Relaxed structures: Pm-3m PrMg(100) on Pm-3m ZrRh3(100)

1 cell of PrMg(100) on 1 of ZrRh3(100), with [001] along [010]; the film is strained by +0.3% and +0.3% in the plane and −0.6% along its normal. The learned potential PET-MAD placed the film on the substrate, for up to three pairs of terminations. DFT then relaxed up to 6 Å on each side of the interface, with the rest of the substrate held and the rest of the film rigid, and the same atoms of each slab alone.

The interface (3 Mg, 3 Pr, 9 Rh and 3 Zr atoms), relaxed in r2SCAN+rVV10:
18
Lattice="3.9219 0 0 0 3.9219 0 0 0 35.84" pbc="T T F"
Rh 1.961 1.96 6.928
Zr 0.001 3.921 7.002
Rh 3.921 1.96 8.845
Rh 1.96 3.922 8.845
Zr 3.92 0.001 10.83
Rh 1.961 1.961 10.811
Rh 1.959 0.001 12.767
Rh 3.921 1.962 12.767
Zr 3.92 0.001 14.701
Rh 1.96 1.961 14.744
Rh 1.957 0 16.655
Rh 3.921 1.964 16.655
Pr 3.914 0.006 18.695
Mg 1.951 1.968 20.927
Pr 3.911 0.008 22.815
Mg 1.95 1.969 24.748
Pr 3.911 0.009 26.757
Mg 1.952 1.966 28.781

The strained slab of Pm-3m PrMg(100) alone (3 Mg and 3 Pr atoms), relaxed in r2SCAN+rVV10:
6
Lattice="3.9219 0 0 0 3.9219 0 0 0 23.04" pbc="T T F"
Pr 3.904 0.013 6.651
Mg 1.943 1.974 8.534
Pr 3.904 0.013 10.463
Mg 1.944 1.974 12.433
Pr 3.905 0.014 14.442
Mg 1.946 1.971 16.466

The interface (3 Mg, 3 Pr, 9 Rh and 3 Zr atoms), relaxed in r2SCAN+rVV10:
18
Lattice="3.9219 0 0 0 3.9219 0 0 0 34.56" pbc="T T F"
Rh 1.961 1.96 6.975
Zr 0.001 3.921 7.048
Rh 3.921 1.96 8.891
Rh 1.96 3.922 8.892
Zr 3.92 0.001 10.876
Rh 1.961 1.961 10.857
Rh 1.96 0.001 12.809
Rh 3.921 1.962 12.809
Zr 3.921 0.002 14.75
Rh 1.96 1.962 14.799
Rh 1.96 0.001 16.685
Rh 0 1.964 16.685
Mg 3.921 0.003 18.277
Pr 1.961 1.964 19.67
Mg 0 0.004 21.673
Pr 1.961 1.966 23.691
Mg 0.003 0.003 25.683
Pr 1.961 1.963 27.554

The strained slab of Pm-3m PrMg(100) alone (3 Mg and 3 Pr atoms), relaxed in r2SCAN+rVV10:
6
Lattice="3.9219 0 0 0 3.9219 0 0 0 23.04" pbc="T T F"
Mg 0.001 0.002 6.62
Pr 1.962 1.964 8.649
Mg 0.001 0.004 10.621
Pr 1.962 1.967 12.602
Mg 0.004 0.004 14.594
Pr 1.962 1.964 16.465

The interface (3 Mg, 3 Pr, 9 Rh and 3 Zr atoms), relaxed in r2SCAN+rVV10:
18
Lattice="3.9219 0 0 0 3.9219 0 0 0 35.84" pbc="T T F"
Rh 0.002 1.96 6.811
Rh 1.963 3.916 6.811
Rh 1.961 1.96 8.632
Zr 0.001 0.001 8.658
Rh 0.001 1.96 10.602
Rh 1.961 3.919 10.603
Rh 1.961 1.959 12.544
Zr 0 3.921 12.588
Rh 1.96 0 14.552
Rh 3.921 1.961 14.552
Zr 3.92 0.003 16.395
Rh 1.96 1.962 16.409
Pr 1.953 1.977 19.007
Mg 3.912 0.019 21.059
Pr 1.951 1.981 22.95
Mg 3.911 0.021 24.895
Pr 1.95 1.983 26.905
Mg 3.913 0.018 28.928
